Relaxed point defects in Ba4Ta2O9 (P63/m)

Each is one defect in a periodic cell, named by the atoms that it adds and removes. Nearby atoms may have rearranged, and its site needn't be the most stable one. Unless it was free, the lattice is the bulk crystal's, which may come from another functional.

One interstitial Cl atom (Ba24ClO54Ta12, net moment 1 μB), relaxed in r2SCAN with the lattice free:
91
Lattice="-9.1339 -5.3019 -0.0084 9.1394 -5.3113 -0.0034 0.0044 0.0181 16.6228" pbc="T T T"
Cl -1.497 -7.855 0.129
O -4.912 -4.707 1.725
O 0.456 -1.929 1.723
O 3.4 -7.247 1.751
O -1.603 -4.059 1.804
O 1.353 -9.343 1.892
O 1.215 -4.771 1.886
O 4.422 -4.192 1.926
O 7.275 -4.911 2.029
Ba -3.103 -1.919 2.129
Ba -5.995 -7.098 2.213
O -3.05 -7.185 2.342
Ba -0.058 -7.08 2.634
Ta -6.115 -3.566 2.634
Ta 0.017 -3.514 2.64
Ta 6.011 -3.803 2.847
O -6.362 -5.06 4.148
O -4.627 -3.022 4.105
O 1.451 -2.987 4.144
O -1.199 -2.52 4.094
Ba 0.046 -0.063 4.12
O -4.221 -7.783 4.242
O 1.918 -7.845 4.177
Ba 2.941 -5.321 4.195
O -0.279 -4.997 4.228
O -1.642 -8.531 4.323
Ba -3.037 -5.213 4.281
O 5.635 -5.072 4.315
Ta 3.023 -8.789 5.632
Ta -0.009 -3.547 5.651
Ta -2.978 -8.776 5.821
Ba -3.046 -1.79 6.026
Ba -6.18 -6.964 6.078
O -4.831 -4.638 6.449
O 0.318 -1.819 6.404
O 1.456 -9.319 6.548
O 3.437 -7.145 6.477
O -1.633 -3.974 6.514
O 4.393 -3.754 6.503
O 1.238 -4.606 6.596
O -2.499 -7.172 6.657
O 7.075 -4.776 6.801
Ba 0.134 -7.006 6.981
Ba -3.097 -5.219 8.317
Ba 3.215 -5.197 8.289
Ba 0.002 -0.074 8.304
O 1.644 -6.913 9.478
O -0.626 -8.525 9.583
O -0.868 -5.707 9.56
O -7.29 -5.887 10.125
O 2.702 -3.394 10.147
O -4.426 -6.548 10.153
O 4.836 -5.961 10.204
O -3.298 -3.41 10.211
O -1.41 -1.167 10.223
Ba 6.092 -3.55 10.426
Ba -5.991 -3.516 10.419
Ta 0.067 -7.041 10.545
Ba 0.024 -3.448 10.461
Ta -6.054 -7.042 10.993
Ta -3.007 -1.738 11.066
O 1.224 -8.037 12.002
O -1.413 -7.475 12.029
O 0.427 -5.538 12.031
Ba -9.072 -5.318 12.417
O 4.668 -7.575 12.533
O -5.809 -5.516 12.475
O 6.399 -5.536 12.526
Ba -3.078 -5.252 12.457
Ba 3.141 -5.237 12.472
O 4.243 -2.729 12.482
O 1.621 -2.262 12.489
O -1.847 -2.745 12.552
Ta 0.053 -7.008 13.538
Ta -6.069 -7.04 13.994
Ta 6.097 -7.046 14.056
Ba -2.968 -8.776 14.255
Ba 2.991 -8.816 14.299
O -0.189 -8.733 14.27
O -1.214 -5.862 14.35
Ba 0.032 -3.511 14.346
O 1.649 -6.484 14.436
O -4.432 -6.561 14.799
O -7.284 -5.867 14.838
O 4.931 -5.808 14.877
O -3.525 -3.35 14.92
O 2.662 -3.378 14.851
O -1.4 -1.339 14.909
Ba -0.009 -10.512 16.608
Ba 2.956 -5.352 16.607
Ba -3.024 -5.288 16.601
